Relaxed structures: Im-3m Ta(110) on R-3m KNdS2(10-14)

9 cells of Ta(110) on 2 of KNdS2(10-14), with [1-12] along [1-210]; the film is strained by +3.4% and +2.1% in the plane and −3.0% along its normal. The learned potential PET-MAD placed the film on the substrate, for up to three pairs of terminations. DFT then relaxed up to 6 Å on each side of the interface, with the rest of the substrate held and the rest of the film rigid, and the same atoms of each slab alone.

The interface (K12Nd12S24Ta45), relaxed in r2SCAN+rVV10:
93
Lattice="8.3442 0 0 0 8.7373 0 0 0 40.32" pbc="T T F"
S 0.002 1.05 6.613
S 4.174 1.05 6.613
K 2.09 7.376 6.671
K 6.262 7.376 6.671
Nd 2.086 2.894 6.871
Nd 6.258 2.894 6.871
S 0.001 4.919 6.911
S 4.173 4.919 6.911
S 2.085 3.065 9.682
S 6.257 3.065 9.682
K -0.001 0.676 9.796
K 4.172 0.676 9.796
Nd 4.17 5.086 9.781
Nd 8.342 5.086 9.781
S 2.082 7.044 9.94
S 6.254 7.044 9.94
S 0 5.183 12.716
S 4.172 5.183 12.716
K 2.086 2.761 12.873
K 6.258 2.761 12.873
Nd 2.086 7.129 12.873
Nd 6.258 7.129 12.873
S 0 0.339 13.03
S 4.172 0.339 13.03
S 2.086 7.175 15.73
S 6.258 7.175 15.73
Nd 0 0.384 15.887
Nd 4.172 0.384 15.887
K 0 4.753 15.887
K 4.172 4.753 15.887
S 2.086 2.331 16.044
S 6.258 2.331 16.044
S 0.004 0.45 18.733
S 4.174 0.432 18.694
Nd 2.102 2.419 18.95
Nd 6.255 2.417 18.942
K 2.05 6.745 18.881
K 6.301 6.736 18.863
S 4.181 4.402 19.045
S 0.003 4.337 19.277
K 4.197 8.549 21.583
K 8.316 8.731 21.708
S 6.117 2.196 21.806
S 2.275 2.266 21.804
Nd 4.189 4.292 21.921
Nd 0.023 4.022 22.213
S 6.399 6.174 22.807
S 1.915 6.539 22.775
Ta 5.696 1.837 24.391
Ta 2.764 2.461 24.438
Ta 8.329 6.516 24.613
Ta 5.633 4.644 24.747
Ta 5.542 7.713 24.705
Ta 2.683 8.314 24.657
Ta 2.789 5.271 24.755
Ta 8.34 0.677 24.874
Ta 0.054 3.595 25.027
Ta 4.162 0.707 26.823
Ta 1.428 1.653 26.916
Ta 4.163 3.576 26.894
Ta 6.928 5.569 26.926
Ta 4.166 6.529 26.901
Ta 1.402 7.486 26.896
Ta 6.934 8.46 26.936
Ta 6.893 2.604 26.959
Ta 1.409 4.598 27.009
Ta 8.336 0.694 29.178
Ta 5.555 1.665 29.178
Ta 2.773 2.636 29.178
Ta 8.336 3.607 29.178
Ta 5.555 4.577 29.178
Ta 2.773 5.548 29.178
Ta 8.336 6.519 29.178
Ta 5.555 7.49 29.178
Ta 2.773 8.461 29.178
Ta 4.163 0.695 31.484
Ta 1.382 1.665 31.484
Ta 6.945 2.636 31.484
Ta 4.163 3.607 31.484
Ta 1.382 4.578 31.484
Ta 6.945 5.549 31.484
Ta 4.163 6.519 31.484
Ta 1.382 7.49 31.484
Ta 6.945 8.461 31.484
Ta 8.334 0.692 33.61
Ta 5.553 1.663 33.61
Ta 2.772 2.634 33.61
Ta 8.334 3.605 33.61
Ta 5.553 4.576 33.61
Ta 2.772 5.546 33.61
Ta 8.334 6.517 33.61
Ta 5.553 7.488 33.61
Ta 2.772 8.459 33.61

The strained slab of Im-3m Ta(110) alone (Ta45), relaxed in r2SCAN+rVV10:
45
Lattice="8.3442 0 0 0 8.7373 0 0 0 22.4" pbc="T T F"
Ta 0.007 0.725 6.763
Ta 5.569 1.694 6.763
Ta 2.788 2.666 6.763
Ta 0.008 3.637 6.762
Ta 5.57 4.607 6.763
Ta 2.789 5.578 6.763
Ta 0.008 6.549 6.763
Ta 5.57 7.52 6.763
Ta 2.789 8.491 6.763
Ta 4.179 0.724 8.935
Ta 1.398 1.695 8.935
Ta 6.961 2.666 8.934
Ta 4.179 3.637 8.935
Ta 1.398 4.608 8.935
Ta 6.961 5.578 8.934
Ta 4.179 6.549 8.935
Ta 1.398 7.52 8.935
Ta 6.961 8.491 8.934
Ta 0.007 0.724 11.2
Ta 5.57 1.695 11.2
Ta 2.789 2.666 11.2
Ta 0.007 3.637 11.2
Ta 5.57 4.608 11.2
Ta 2.789 5.578 11.2
Ta 0.007 6.549 11.2
Ta 5.57 7.52 11.2
Ta 2.789 8.491 11.2
Ta 4.179 0.725 13.506
Ta 1.398 1.696 13.506
Ta 6.96 2.666 13.506
Ta 4.179 3.637 13.506
Ta 1.398 4.608 13.506
Ta 6.96 5.579 13.506
Ta 4.179 6.55 13.506
Ta 1.398 7.52 13.506
Ta 6.96 8.491 13.506
Ta 0.006 0.722 15.632
Ta 5.569 1.693 15.632
Ta 2.787 2.664 15.632
Ta 0.006 3.635 15.632
Ta 5.569 4.606 15.632
Ta 2.787 5.576 15.632
Ta 0.006 6.547 15.632
Ta 5.569 7.518 15.632
Ta 2.787 8.489 15.632
